Relaxed structures from a DFT study of interstitial Fe in InAl7N8 (Cm)

They can include metastable forms and reference structures, such as a clean host or a free molecule. Learned potentials proposed many of the starting structures, and made any amorphous part.

A periodic cell (Al56FeIn8N64, charge +1, atomic moments summing to 2.9 μB), relaxed in r2SCAN:
129
Lattice="-10.1702 -6.3149 -0.003 10.1702 -6.3149 0.003 0.0301 -6.3149 10.9582" pbc="T T T"
In -0.003 -12.629 0.009
In -5.081 -9.473 -0.002
N -2.969 -9.473 0.007
Al -0.022 -9.472 0.041
N 1.931 -9.472 0.034
In 5.09 -9.473 0.013
N -8.066 -6.316 0.019
N -3.16 -6.32 0.033
In -0.003 -6.316 0.009
N 2.104 -6.314 0.021
N 7.011 -6.311 0.036
N -2.974 -3.158 0.034
N 1.924 -3.158 0.034
Al -5.108 -6.329 0.061
Al 5.062 -6.303 0.063
Al -0.017 -3.158 0.053
Al 2.545 -11.054 0.964
Al -2.535 -11.046 0.957
N -0.66 -10.935 1.018
N -0.66 -8.01 1.018
Al -7.629 -7.894 0.957
Al -2.535 -7.899 0.957
Al 2.544 -7.891 0.964
Al 7.63 -7.89 0.971
N -5.753 -7.788 1.013
N 4.424 -7.777 1.019
N -5.746 -4.853 1.016
N 4.416 -4.843 1.016
Al -2.541 -4.74 0.968
Al 2.541 -4.737 0.96
N -0.665 -4.623 1.019
N -0.665 -1.692 1.019
Al -5.092 -7.864 2.738
Al 5.078 -4.767 2.74
N -3.182 -11.071 2.759
Al 5.073 -11.068 2.763
Al -0.006 -11.034 2.757
N 1.907 -11.032 2.77
N -8.278 -7.903 2.759
N -3.181 -7.875 2.759
Al -0.006 -7.91 2.757
N 1.907 -7.914 2.769
Al 5.074 -7.877 2.763
N 6.988 -7.876 2.771
Al 10.151 -7.908 2.763
N -3.183 -4.754 2.768
Al -0.019 -4.723 2.76
N 1.892 -4.728 2.762
N -0.702 -9.473 3.518
N -5.794 -6.32 3.525
N 4.377 -6.312 3.528
N -0.708 -3.158 3.529
Al -2.49 -12.634 3.644
Al -7.622 -9.473 3.614
N -5.703 -9.473 3.585
Al -2.587 -9.473 3.627
Al -2.49 -6.311 3.644
N -0.571 -12.627 3.669
Al 2.488 -12.628 3.652
Al 2.595 -9.472 3.658
N 4.516 -9.473 3.671
Al 7.572 -9.473 3.658
N -0.571 -6.318 3.67
Al 2.487 -6.318 3.652
Al -5.287 -9.472 5.38
N -2.949 -12.66 5.474
Al 0.009 -12.641 5.512
N 1.952 -12.631 5.507
In -10.137 -9.473 5.473
N -8.007 -9.473 5.474
N -3.098 -9.472 5.456
In 0.024 -9.473 5.472
N 2.133 -9.473 5.489
Al 5.076 -9.473 5.52
N 7.028 -9.473 5.509
In -5.057 -6.307 5.474
N -2.949 -6.285 5.474
Al 0.008 -6.304 5.513
N 1.952 -6.315 5.507
In 5.114 -6.325 5.477
Al -2.513 -14.224 6.438
Al 2.546 -14.201 6.442
Al -7.624 -11.06 6.439
Al -2.462 -11.125 6.395
Al 2.563 -11.047 6.439
Al 7.657 -11.036 6.441
Al 2.562 -7.899 6.44
Al -2.463 -7.821 6.395
N -0.631 -14.101 6.497
N -0.614 -11.173 6.495
N -5.729 -10.945 6.507
N 4.442 -10.94 6.502
N -5.729 -8 6.507
N 4.442 -8.006 6.502
N -0.614 -7.772 6.495
N -0.632 -4.844 6.498
Fe -4.036 -9.476 7.282
N -3.161 -14.234 8.245
Al 0.011 -14.193 8.242
Al 0.009 -11.074 8.244
N 1.916 -11.062 8.245
Al 10.181 -11.067 8.245
Al 5.094 -11.009 8.241
N 7.009 -11.027 8.248
Al 0.01 -7.872 8.245
N 1.916 -7.883 8.246
Al 5.094 -7.938 8.241
N 1.933 -14.184 8.253
Al 4.992 -14.105 8.316
Al -5.182 -11.157 8.315
N -8.237 -11.076 8.251
N -3.152 -11.076 8.272
N -3.154 -7.87 8.27
N -0.689 -12.635 9.007
N -5.774 -9.473 9
N 4.383 -9.473 9.012
N -0.69 -6.31 9.008
Al -2.473 -15.788 9.139
N -0.551 -15.787 9.147
Al 2.488 -15.787 9.144
Al -2.571 -12.656 9.148
Al 2.498 -9.473 9.141
Al -7.599 -12.657 9.154
N -5.68 -12.697 9.184
Al 2.572 -12.603 9.155
N 4.491 -12.565 9.186
Al 7.598 -12.605 9.151
Al -2.431 -9.474 9.208
N -0.545 -9.473 9.153

A periodic cell (Al56FeIn8N64, charge +3, atomic moments summing to 1 μB), relaxed in r2SCAN:
129
Lattice="-10.1702 -6.3149 -0.003 10.1702 -6.3149 0.003 0.0301 -6.3149 10.9582" pbc="T T T"
N -2.971 -9.473 0.002
Al -0.018 -9.472 0.033
N 1.938 -9.472 0.031
Al -5.169 -6.357 0.008
N -8.07 -6.331 0.017
N 2.1 -6.299 0.02
Al 5.001 -6.273 0.011
N 1.923 -3.157 0.028
N -2.934 -3.157 0.086
Al 7.486 -7.691 0.837
Al -2.685 -4.939 0.834
Al 2.548 -11.054 0.96
Al -2.537 -11.007 0.96
N -0.657 -10.949 1.022
N -0.657 -7.995 1.022
Al -7.615 -7.901 0.961
Al -2.537 -7.938 0.96
Al 2.548 -7.89 0.96
N -5.755 -7.797 1.022
N 4.449 -7.767 1.005
N -5.721 -4.862 1.002
N 4.415 -4.833 1.026
Al 2.555 -4.729 0.964
N -0.728 -1.744 1.05
N -0.727 -4.571 1.05
Fe -1.807 -3.157 1.85
N 7.059 -7.934 2.724
N -3.112 -4.697 2.722
Al 0.048 -14.156 2.806
N -3.171 -11.077 2.759
Al 5.058 -11.064 2.751
Al 0.012 -11.017 2.764
N 1.928 -11.032 2.766
N -8.254 -7.909 2.768
Al -5.088 -7.88 2.757
N -3.17 -7.868 2.759
Al 0.012 -7.928 2.764
N 1.928 -7.913 2.766
Al 5.058 -7.881 2.751
Al 0.048 -4.789 2.806
Al 5.082 -4.75 2.761
N 1.916 -4.721 2.772
N -0.705 -9.472 3.524
N -5.766 -6.306 3.518
N 4.404 -6.324 3.522
N -0.766 -3.157 3.483
Al -2.466 -12.601 3.669
N -0.562 -12.614 3.673
Al 2.511 -12.617 3.666
Al -7.558 -9.472 3.659
N -5.65 -9.472 3.665
Al -2.593 -9.472 3.663
Al 2.599 -9.472 3.663
N 4.555 -9.472 3.675
Al -2.466 -6.344 3.669
N -0.562 -6.331 3.673
Al 2.511 -6.328 3.667
Al 7.407 -9.473 3.88
In 0.017 -15.787 5.51
In -5.076 -12.626 5.489
N -2.961 -12.638 5.479
Al -0.002 -12.619 5.53
N 1.94 -12.632 5.504
In 5.094 -12.633 5.491
N -8.063 -9.472 5.472
Al -5.093 -9.472 5.517
N -3.146 -9.472 5.507
In 0.023 -9.472 5.481
N 2.139 -9.472 5.487
N -2.961 -6.306 5.479
Al -0.002 -6.325 5.53
N 1.939 -6.312 5.505
Al 5.006 -9.472 5.571
N 6.969 -9.472 5.623
Al 2.556 -14.207 6.437
Al -7.614 -11.052 6.434
Al 2.546 -11.055 6.442
Al -2.532 -11.047 6.433
Al -2.532 -7.896 6.433
Al 2.546 -7.889 6.442
Al -2.539 -14.186 6.471
N -0.661 -14.093 6.489
N -0.656 -11.162 6.494
Al 7.631 -11.073 6.473
N 4.417 -10.954 6.507
N -5.739 -10.932 6.491
N -5.739 -8.012 6.491
N 4.416 -7.99 6.508
N -0.656 -7.782 6.494
N -0.661 -4.851 6.489
N -3.181 -14.231 8.245
Al 0.001 -14.195 8.239
N 1.909 -14.19 8.244
Al 5.074 -14.222 8.234
N -8.262 -11.068 8.241
Al 0.001 -11.071 8.224
N 1.904 -11.066 8.248
Al 10.171 -11.063 8.242
Al -5.096 -11.037 8.232
Al 5.073 -11.033 8.241
N 6.989 -11.028 8.248
Al 0.001 -7.873 8.224
N 1.904 -7.879 8.248
Al 5.073 -7.912 8.241
N -3.174 -11.031 8.26
N -3.174 -7.913 8.26
N -0.71 -12.622 9.011
N -5.779 -9.472 9
N 4.384 -9.472 9.008
N -0.71 -6.322 9.011
Al -2.488 -15.787 9.132
N -0.566 -15.786 9.147
Al 2.492 -15.787 9.128
Al -2.6 -12.652 9.094
Al -7.582 -12.633 9.12
N -5.669 -12.631 9.137
Al 2.588 -12.626 9.123
N 4.501 -12.628 9.14
Al 7.57 -12.607 9.097
Al -2.47 -9.472 9.115
N -0.567 -9.472 9.139
Al 2.506 -9.472 9.118
In 0.034 -18.929 10.944
In 5.08 -15.787 10.946
N -3.183 -12.738 10.927
In 0.034 -12.645 10.945
N 6.987 -12.522 10.93
Al 0.066 -9.472 10.912
In 5.122 -9.473 10.952

A periodic cell (Al28FeIn4N32, atomic moments summing to 1.9 μB), relaxed in r2SCAN:
65
Lattice="-5.0701 6.3149 5.4776 5.0701 6.3149 -5.4776 -5.1002 6.3149 -5.4806" pbc="T T T"
Al -0.067 11.048 -8.192
N -0.761 9.489 -7.424
Al -2.645 9.501 -7.288
Al -2.567 12.645 -7.295
N -0.658 12.623 -7.299
Al -2.685 15.806 -7.298
In -5.108 6.338 -5.463
N -3.004 6.323 -5.476
N -3.203 9.499 -5.458
In -0.024 9.51 -5.472
N 2.079 9.472 -5.457
N -3.022 12.652 -5.463
Al -0.063 6.336 -5.435
N 1.881 6.339 -5.438
Al -0.133 12.644 -5.411
Al -5.146 15.815 -5.426
N -3.202 15.802 -5.437
Al -2.562 7.915 -4.566
N -0.687 7.811 -4.473
Al 2.499 7.904 -4.512
N -5.803 8.02 -4.473
N -5.766 10.953 -4.458
Al -2.6 11.07 -4.522
Al -2.612 14.22 -4.492
N -5.778 17.28 -4.457
N -0.731 11.169 -4.441
N -5.733 14.341 -4.431
N -3.216 7.935 -2.833
N -3.215 4.699 -2.718
Al -0.022 4.75 -2.718
N 1.872 4.769 -2.7
Al -5.183 7.94 -2.728
Al -0.042 7.896 -2.73
N 1.863 7.891 -2.705
Al -5.133 11.056 -2.714
N -3.218 11.075 -2.711
Al -0.033 11.105 -2.719
Al -5.114 14.244 -2.683
N -3.22 14.24 -2.678
N -0.698 6.317 -1.972
N -5.888 9.523 -1.981
Al -2.545 6.237 -1.887
Al -2.454 9.57 -1.86
N -0.745 12.642 -1.933
Al -2.525 3.157 -1.805
N -0.607 3.176 -1.801
N -0.571 9.502 -1.812
Al -7.613 12.636 -1.817
N -5.695 12.647 -1.807
Al -2.631 12.653 -1.806
Fe -3.587 7.891 -0.875
Al -0.047 3.17 0.048
In -0.036 6.332 0.003
In -5.219 9.515 0.018
N -2.978 9.558 0.049
N -3.177 6.217 0.104
Al -2.545 4.711 0.99
Al -7.662 11.068 0.954
Al -2.558 11.096 0.977
N -5.786 11.202 1.037
N -5.821 7.799 1.078
Al -2.48 7.928 1.068
N -3.208 4.772 2.783
Al -5.12 7.891 2.784
N -3.198 7.897 2.807

A periodic cell (Al28FeIn4N32, atomic moments summing to 2 μB), relaxed in r2SCAN:
65
Lattice="-5.0701 6.3149 5.4776 5.0701 6.3149 -5.4776 -5.1002 6.3149 -5.4806" pbc="T T T"
Al -0.073 11.058 -8.197
Al -2.666 9.502 -7.353
N -0.773 9.502 -7.444
Al -2.58 12.637 -7.287
N -0.674 12.613 -7.262
Al -2.674 15.818 -7.276
N -3.257 9.499 -5.6
N -3.01 6.338 -5.456
In -0.054 9.502 -5.486
N 2.067 9.503 -5.462
N -3.01 12.667 -5.455
Al -0.057 6.342 -5.431
N 1.882 6.36 -5.427
Al -0.057 12.663 -5.432
Al -5.144 15.817 -5.415
N -3.206 15.818 -5.428
Al -2.511 7.886 -4.521
Al 2.482 7.928 -4.501
N -5.807 8.033 -4.453
N -5.806 10.971 -4.453
Al -2.511 11.118 -4.521
Al -2.583 14.243 -4.513
N -5.786 14.341 -4.463
N -5.786 17.293 -4.462
N -0.66 7.805 -4.448
N -0.661 11.2 -4.448
Fe -3.784 9.504 -3.646
N -3.234 4.737 -2.707
Al -0.06 4.785 -2.734
N 1.849 4.79 -2.735
Al -5.22 7.867 -2.665
Al -0.041 7.9 -2.698
N 1.868 7.903 -2.686
Al -5.221 11.14 -2.664
Al -0.042 11.106 -2.698
Al -5.145 14.26 -2.72
N -3.236 14.268 -2.708
N -3.268 7.829 -2.617
N -3.269 11.176 -2.614
N -0.666 3.188 -1.864
N -0.747 6.335 -1.944
N -5.856 9.503 -1.937
N -0.748 12.67 -1.944
Al -2.57 3.187 -1.83
Al -2.636 6.303 -1.793
Al -2.471 9.503 -1.79
N -0.577 9.503 -1.788
Al -7.652 12.683 -1.81
N -5.746 12.707 -1.783
Al -2.637 12.703 -1.792
In -0.013 0.043 0.011
Al -0.151 3.187 -0.049
N -3.188 6.33 0.049
In -0.013 6.331 0.014
In -5.085 9.503 -0.001
N -2.978 9.502 0.022
Al -2.588 4.763 0.976
N -5.776 7.814 1.006
Al -2.562 7.915 0.952
Al -7.652 11.077 0.965
Al -2.562 11.089 0.952
N -5.775 11.191 1.005
Al -5.131 7.906 2.744
N -3.222 7.901 2.742
N -3.203 4.788 2.79

A periodic cell (Al28FeIn4N32, atomic moments summing to 2 μB), relaxed in r2SCAN:
65
Lattice="-5.0701 6.3149 5.4776 5.0701 6.3149 -5.4776 -5.1002 6.3149 -5.4806" pbc="T T T"
Al 0.005 11.032 -8.206
N -0.722 9.496 -7.424
Al -2.552 12.58 -7.363
N -0.596 12.563 -7.367
Al -2.603 9.5 -7.29
Al -2.676 15.889 -7.331
Fe -1.309 14.227 -6.347
In -5.056 6.352 -5.453
N -2.95 6.358 -5.459
In 0.027 9.527 -5.477
In -5.059 12.674 -5.488
N -2.942 12.688 -5.469
Al -0.012 6.363 -5.426
N 1.942 6.35 -5.421
Al -5.088 9.52 -5.415
N -3.138 9.521 -5.438
N 2.136 9.521 -5.44
Al -5.112 15.825 -5.436
N -3.174 15.845 -5.426
N -0.644 7.836 -4.47
Al -2.513 7.937 -4.527
Al 2.575 7.941 -4.505
N -5.715 8.049 -4.452
N -5.718 10.999 -4.461
Al -2.506 11.104 -4.518
N -0.633 11.211 -4.456
N -5.722 17.285 -4.462
N -5.71 14.35 -4.447
Al -2.593 14.267 -4.402
N -3.146 4.746 -2.701
N 1.881 4.742 -2.731
Al -0.023 4.778 -2.711
Al -0.006 7.912 -2.73
N 1.899 7.909 -2.724
Al -5.026 7.957 -2.721
N -3.132 7.956 -2.716
Al -5.076 11.095 -2.719
N -3.152 11.079 -2.701
Al -0.012 11.13 -2.711
Al -5.098 14.258 -2.692
N -3.197 14.267 -2.631
N -0.695 6.353 -1.957
N -5.832 9.579 -2.005
N -0.701 12.668 -1.911
Al -2.474 3.202 -1.786
N -0.561 3.202 -1.773
Al -2.582 6.352 -1.822
Al -2.456 9.513 -1.827
N -0.54 9.513 -1.818
Al -7.564 12.673 -1.81
N -5.647 12.673 -1.797
Al -2.582 12.665 -1.786
N -3.099 6.355 0.041
N -2.862 9.513 0.016
In -4.928 9.573 0.049
Al -5.016 6.359 0.073
Al -2.492 4.781 0.971
Al -2.484 7.926 0.975
Al -7.591 11.09 0.96
Al -2.484 11.093 0.966
N -5.719 11.212 1.024
N -5.766 7.823 1.14
N -3.179 4.836 2.759
Al -5.064 7.916 2.814
N -3.144 7.913 2.78

A periodic cell (Al28FeIn4N32, charge +1, atomic moments summing to 2.9 μB), relaxed in r2SCAN:
65
Lattice="-5.0701 6.3149 5.4776 5.0701 6.3149 -5.4776 -5.1002 6.3149 -5.4806" pbc="T T T"
Al -0.013 11.042 -8.164
N -0.733 9.486 -7.417
Al -2.613 9.467 -7.256
Al -2.5 12.645 -7.255
N -0.588 12.636 -7.271
Al -2.596 15.791 -7.29
N -2.905 6.311 -5.468
In 0.018 9.474 -5.476
N 2.123 9.484 -5.453
In -5.068 12.636 -5.47
Al -0.028 6.319 -5.417
N 1.925 6.331 -5.421
In -4.968 6.43 -5.409
Al -5.105 9.493 -5.417
N -3.152 9.468 -5.414
N -2.96 12.646 -5.434
Al -5.041 15.744 -5.386
N -3.131 15.796 -5.434
Al -2.503 7.892 -4.52
Al 2.543 7.911 -4.5
N -5.733 10.956 -4.45
Al -2.523 11.06 -4.511
N -0.647 11.167 -4.472
Al -2.514 14.222 -4.511
N -0.64 7.791 -4.449
N -5.758 8.04 -4.435
N -5.738 14.314 -4.444
N -5.737 17.274 -4.427
Al 0.053 11.077 -2.775
N -3.171 4.722 -2.701
Al -0.026 4.756 -2.678
Al -5.117 7.908 -2.7
N -3.207 7.851 -2.739
Al 0.016 7.855 -2.713
N 1.925 7.876 -2.686
Al -5.093 11.036 -2.71
N -3.17 11.03 -2.703
Al -5.109 14.251 -2.706
N -3.195 14.286 -2.722
N 1.883 4.761 -2.615
N -0.715 6.319 -1.936
Al -2.563 9.348 -1.888
N -5.779 9.479 -1.939
N -0.7 12.65 -1.947
Al -2.692 12.733 -1.861
Al -2.488 3.179 -1.801
N -0.572 3.161 -1.787
Al -2.596 6.299 -1.807
N -0.551 9.43 -1.829
Al -7.546 12.632 -1.828
N -5.622 12.639 -1.801
Fe -1.496 11.047 -0.871
Al -5.083 6.327 0.05
N -3.136 6.327 0.042
In -5.057 9.478 0.011
N -2.935 9.494 0.017
Al -2.505 4.747 0.96
N -5.711 7.793 1.035
Al -2.509 7.898 0.972
Al -7.58 11.051 0.979
N -5.703 11.161 1.042
Al -2.602 11.069 1.115
N -3.132 4.759 2.772
Al -5.062 7.897 2.774
N -3.148 7.882 2.787

A periodic cell (Al56FeIn8N64, charge +1, atomic moments summing to 2.9 μB), relaxed in r2SCAN:
129
Lattice="-10.1702 -6.3149 -0.003 10.1702 -6.3149 0.003 0.0301 -6.3149 10.9582" pbc="T T T"
In 0.023 -12.562 0.014
N -2.915 -9.472 0.04
N 2.42 -9.473 0.003
In 5.081 -9.472 0.018
In 0.023 -6.382 0.014
N 6.979 -6.357 0.005
N -8.031 -6.308 0.003
Al -5.117 -6.298 0.017
N -3.191 -6.273 0.002
N 2.139 -6.322 0.007
Al 5.054 -6.331 0.02
N -2.957 -3.157 0.002
Al -0.012 -3.157 0.035
N 1.951 -3.157 0.023
In 5.068 -3.157 0.004
Al -1.029 -9.471 0.297
Al -7.62 -7.892 0.948
Al 2.632 -11.075 0.972
Al 2.632 -7.87 0.971
Al 7.649 -7.914 0.953
N -5.72 -7.777 1.013
N 4.493 -7.757 1.041
N -5.677 -4.872 1.039
N 4.45 -4.853 1.015
Al -2.521 -4.715 0.95
Al 2.55 -4.738 0.951
N -0.638 -4.643 0.994
N -0.638 -1.671 0.994
Al -2.721 -11.205 1.055
Al -2.721 -7.738 1.055
N -0.87 -11.059 1.151
N -0.87 -7.884 1.152
N 1.887 -11.028 2.739
N 1.887 -7.917 2.738
Al -0.007 -4.723 2.744
Al -0.007 -1.592 2.744
N -3.253 -11.085 2.838
Al -0.029 -11.042 2.795
N -8.259 -7.906 2.751
Al -5.149 -7.869 2.791
N -3.253 -7.859 2.838
Al -0.028 -7.902 2.795
Al 5.106 -7.874 2.772
N 7.018 -7.875 2.772
Al -5.064 -4.756 2.77
N -3.153 -4.754 2.769
Al 5.021 -4.761 2.794
N 1.912 -4.724 2.754
N -0.733 -9.472 3.538
N -5.818 -6.295 3.529
N 4.353 -6.335 3.532
N -0.695 -3.158 3.51
Al 2.472 -12.618 3.645
Al -7.597 -9.472 3.643
Al 2.592 -9.473 3.637
Al 2.472 -6.327 3.645
Al -2.487 -12.643 3.679
N -0.569 -12.641 3.686
N -5.687 -9.472 3.673
Al -2.627 -9.472 3.676
N 4.519 -9.472 3.661
Al 7.592 -9.472 3.657
Al -2.486 -6.302 3.679
N -0.569 -6.303 3.686
N -2.952 -12.632 5.496
Al -0.002 -12.63 5.514
N 1.941 -12.625 5.496
N -8.037 -9.473 5.472
Al -5.085 -9.472 5.514
N -3.136 -9.472 5.521
In 0.027 -9.473 5.484
N 2.134 -9.473 5.47
Al 5.071 -9.472 5.511
N 7.03 -9.472 5.508
In -5.06 -6.309 5.466
N -2.952 -6.313 5.495
Al -0.001 -6.314 5.514
N 1.942 -6.321 5.495
In 5.11 -6.322 5.469
In 0.023 -3.158 5.465
Al -2.525 -14.206 6.424
Al 2.579 -14.198 6.389
Al -7.591 -11.063 6.385
Al -2.497 -11.056 6.429
Al 7.645 -11.054 6.427
Al 2.56 -11.047 6.425
Al -2.497 -7.889 6.429
Al 2.56 -7.898 6.425
N -0.646 -14.097 6.481
N -0.624 -11.168 6.497
N -5.716 -10.944 6.484
N 4.436 -10.938 6.486
N -5.717 -8.001 6.485
N 4.435 -8.008 6.487
N -0.623 -7.776 6.497
N -0.646 -4.848 6.481
N -3.187 -14.208 8.23
N 1.961 -14.207 8.211
Al 0.01 -14.145 8.197
N -8.209 -11.053 8.207
Al -4.991 -11.067 8.197
Al 0.016 -11.062 8.244
N 1.935 -11.072 8.241
N 6.983 -11.052 8.233
N -3.106 -11.049 8.23
Al 5.073 -11.047 8.222
Al -4.991 -7.879 8.197
N -3.105 -7.896 8.23
Al 0.017 -7.882 8.244
N 1.935 -7.873 8.241
Al 5.072 -7.899 8.222
Al 0.01 -4.8 8.197
Al 2.81 -15.788 8.929
N -5.558 -9.473 8.939
Al -2.595 -15.788 9.047
N -0.677 -12.63 9.014
N 4.414 -9.473 9.003
N -0.676 -6.315 9.014
N -0.697 -15.787 9.071
Al -7.55 -12.626 9.123
N -5.636 -12.619 9.129
Al -2.563 -12.628 9.129
Al 2.62 -12.634 9.126
N 4.535 -12.641 9.132
Al 7.608 -12.632 9.132
Al -2.464 -9.473 9.133
N -0.54 -9.472 9.145
Al 2.507 -9.473 9.129
Fe 0.866 -15.788 10.087

A periodic cell (Al28FeIn4N32, charge +1, atomic moments summing to 2.8 μB), relaxed in r2SCAN:
65
Lattice="-5.0701 6.3149 5.4776 5.0701 6.3149 -5.4776 -5.1002 6.3149 -5.4806" pbc="T T T"
Al -0.031 11.053 -8.168
N -0.737 9.486 -7.417
Al -2.634 9.479 -7.283
Al -2.517 12.635 -7.269
N -0.598 12.644 -7.259
Al -2.622 15.804 -7.266
Fe 1.118 7.836 -6.321
Al -0.225 6.245 -5.354
In -5.073 6.33 -5.436
N -2.944 6.324 -5.439
N 1.983 6.271 -5.387
Al -5.108 9.488 -5.406
N -3.152 9.494 -5.421
N 2.095 9.484 -5.433
In -0.165 9.645 -5.383
N -2.995 12.646 -5.449
Al -5.124 15.804 -5.44
N -3.183 15.797 -5.429
Al -2.565 7.913 -4.481
Al -2.59 11.09 -4.487
Al -2.538 14.223 -4.529
N -5.786 14.328 -4.509
N -0.674 7.814 -4.433
Al 2.6 7.904 -4.402
N -5.716 8.023 -4.419
N -5.754 10.955 -4.443
N -0.717 11.275 -4.374
N -5.732 17.26 -4.435
Al -5.178 14.25 -2.806
N -3.195 4.739 -2.681
Al -0.004 4.761 -2.682
N 1.902 4.761 -2.678
Al -5.09 7.928 -2.673
N -3.185 7.923 -2.676
Al -0.011 7.893 -2.69
N 1.902 7.887 -2.657
Al -5.107 11.039 -2.698
N -3.195 11.023 -2.687
Al 0.007 11.09 -2.671
N -3.168 14.235 -2.743
N -0.721 6.325 -1.95
N -5.809 9.489 -1.928
N -0.671 12.649 -1.916
Al -2.451 3.228 -1.824
N -0.558 3.171 -1.773
Al -2.607 6.33 -1.802
Al -2.498 9.473 -1.796
N -0.581 9.495 -1.802
Al -7.607 12.647 -1.81
N -5.674 12.645 -1.798
Al -2.52 12.551 -1.84
N -3.166 6.32 0.048
In 0.002 6.316 -0.004
In -5.059 9.486 0.012
N -2.961 9.482 0.032
Al -5.108 6.363 0.066
Al -2.531 4.754 0.983
N -5.736 7.818 1.04
Al -2.555 7.898 0.961
Al -7.656 11.037 0.992
Al -2.511 11.035 1.001
N -5.785 11.107 1.082
N -3.163 4.764 2.79
Al -5.08 7.897 2.779
N -3.167 7.889 2.781

A periodic cell (Al28FeIn4N32, charge +3, net moment 1 μB), relaxed in HSE06:
65
Lattice="-5.0701 6.3149 5.4776 5.0701 6.3149 -5.4776 -5.1002 6.3149 -5.4806" pbc="T T T"
Al 0.035 11.081 -8.177
N -0.778 9.458 -7.496
Al -2.49 12.632 -7.315
N -0.591 12.617 -7.305
Al -2.596 15.773 -7.335
Al -2.764 9.458 -7.076
Al -0.071 6.335 -5.467
N 1.879 6.413 -5.526
In 0.003 9.458 -5.484
N 2.102 9.458 -5.51
In -5.081 12.61 -5.492
N -2.985 12.613 -5.478
Al -0.071 12.582 -5.467
Al -5.029 15.773 -5.537
N -3.131 15.773 -5.476
Al -5.165 9.458 -5.398
N -3.219 9.458 -5.33
Al -2.509 14.196 -4.553
N -0.683 7.789 -4.485
Al -2.554 7.865 -4.473
Al 2.538 7.916 -4.532
N -5.758 7.96 -4.456
N -5.758 10.956 -4.456
Al -2.554 11.051 -4.473
N -0.683 11.127 -4.485
N -5.814 14.367 -4.447
N -5.814 17.179 -4.447
N -3.158 4.693 -2.755
N 1.986 4.669 -2.769
N -3.158 14.223 -2.755
Al -0.008 4.726 -2.738
Al -5.086 7.901 -2.715
N -3.168 7.891 -2.667
Al -0.001 7.86 -2.747
N 1.909 7.852 -2.732
Al -5.086 11.015 -2.715
N -3.169 11.025 -2.667
Al -0.001 11.057 -2.747
Al -5.035 14.15 -2.7
N -0.678 6.294 -1.962
N -5.775 9.458 -1.958
N -0.677 12.623 -1.962
Al -2.575 6.271 -1.867
Al -2.575 12.646 -1.868
Al -2.472 3.143 -1.849
N -0.53 3.143 -1.808
Al -2.458 9.458 -1.824
N -0.554 9.458 -1.834
Al -7.56 12.6 -1.837
N -5.661 12.614 -1.827
N -3.192 6.189 -0.048
In -5.07 9.458 -0.017
In -10.151 12.621 -0.014
N -8.055 12.618 -0.001
N -2.902 9.458 0.095
Al -2.662 7.671 0.819
Al -2.662 11.246 0.819
Al -2.532 4.686 0.946
Al -7.579 11.036 0.924
N -5.689 7.762 0.994
N -5.689 11.155 0.994
Fe -1.791 9.458 1.835
N -3.161 4.749 2.746
Al -5.078 7.876 2.74
N -3.084 7.932 2.709

A periodic cell (Al28FeIn4N32, charge +2), relaxed in HSE06:
65
Lattice="-5.0701 6.3149 5.4776 5.0701 6.3149 -5.4776 -5.1002 6.3149 -5.4806" pbc="T T T"
Al 0.015 11.057 -8.189
N -0.757 9.458 -7.455
Al -2.493 12.62 -7.32
N -0.59 12.614 -7.306
Al -2.602 15.773 -7.328
Al -2.716 9.458 -7.085
Al -0.069 6.33 -5.465
N 1.881 6.403 -5.52
In 0.009 9.458 -5.481
N 2.109 9.458 -5.503
In -5.077 12.615 -5.49
N -2.978 12.611 -5.481
Al -0.069 12.586 -5.465
Al -5.054 15.773 -5.509
N -3.139 15.773 -5.474
Al -5.159 9.458 -5.408
N -3.213 9.458 -5.339
Al -2.516 14.196 -4.551
N -0.678 7.786 -4.477
Al -2.551 7.865 -4.479
Al 2.542 7.912 -4.53
N -5.754 7.965 -4.461
N -5.754 10.951 -4.461
Al -2.551 11.052 -4.479
N -0.678 11.13 -4.477
N -5.794 14.338 -4.464
N -5.793 17.207 -4.464
N -3.163 4.693 -2.753
N 1.97 4.686 -2.758
N -3.163 14.224 -2.752
Al 0.002 4.726 -2.739
Al -5.09 7.898 -2.718
N -3.172 7.889 -2.677
Al -0.004 7.859 -2.739
N 1.909 7.854 -2.729
Al -5.09 11.018 -2.718
N -3.171 11.026 -2.677
Al -0.003 11.058 -2.739
Al -5.055 14.175 -2.711
N -0.683 6.291 -1.962
N -5.781 9.458 -1.96
N -0.684 12.626 -1.962
Al -2.58 6.27 -1.866
Al -2.581 12.647 -1.867
Al -2.476 3.144 -1.849
N -0.54 3.143 -1.812
Al -2.466 9.458 -1.82
N -0.557 9.459 -1.831
Al -7.564 12.611 -1.841
N -5.66 12.617 -1.829
N -3.189 6.198 -0.042
In -5.061 9.458 -0.018
In -10.147 12.616 -0.013
N -8.048 12.62 -0.003
N -2.919 9.459 0.06
Al -2.626 7.687 0.821
Al -2.627 11.23 0.821
Al -2.528 4.689 0.947
Al -7.586 11.035 0.926
N -5.699 7.764 0.994
N -5.698 11.152 0.994
Fe -1.839 9.458 1.841
N -3.161 4.748 2.748
Al -5.068 7.875 2.739
N -3.1 7.916 2.719
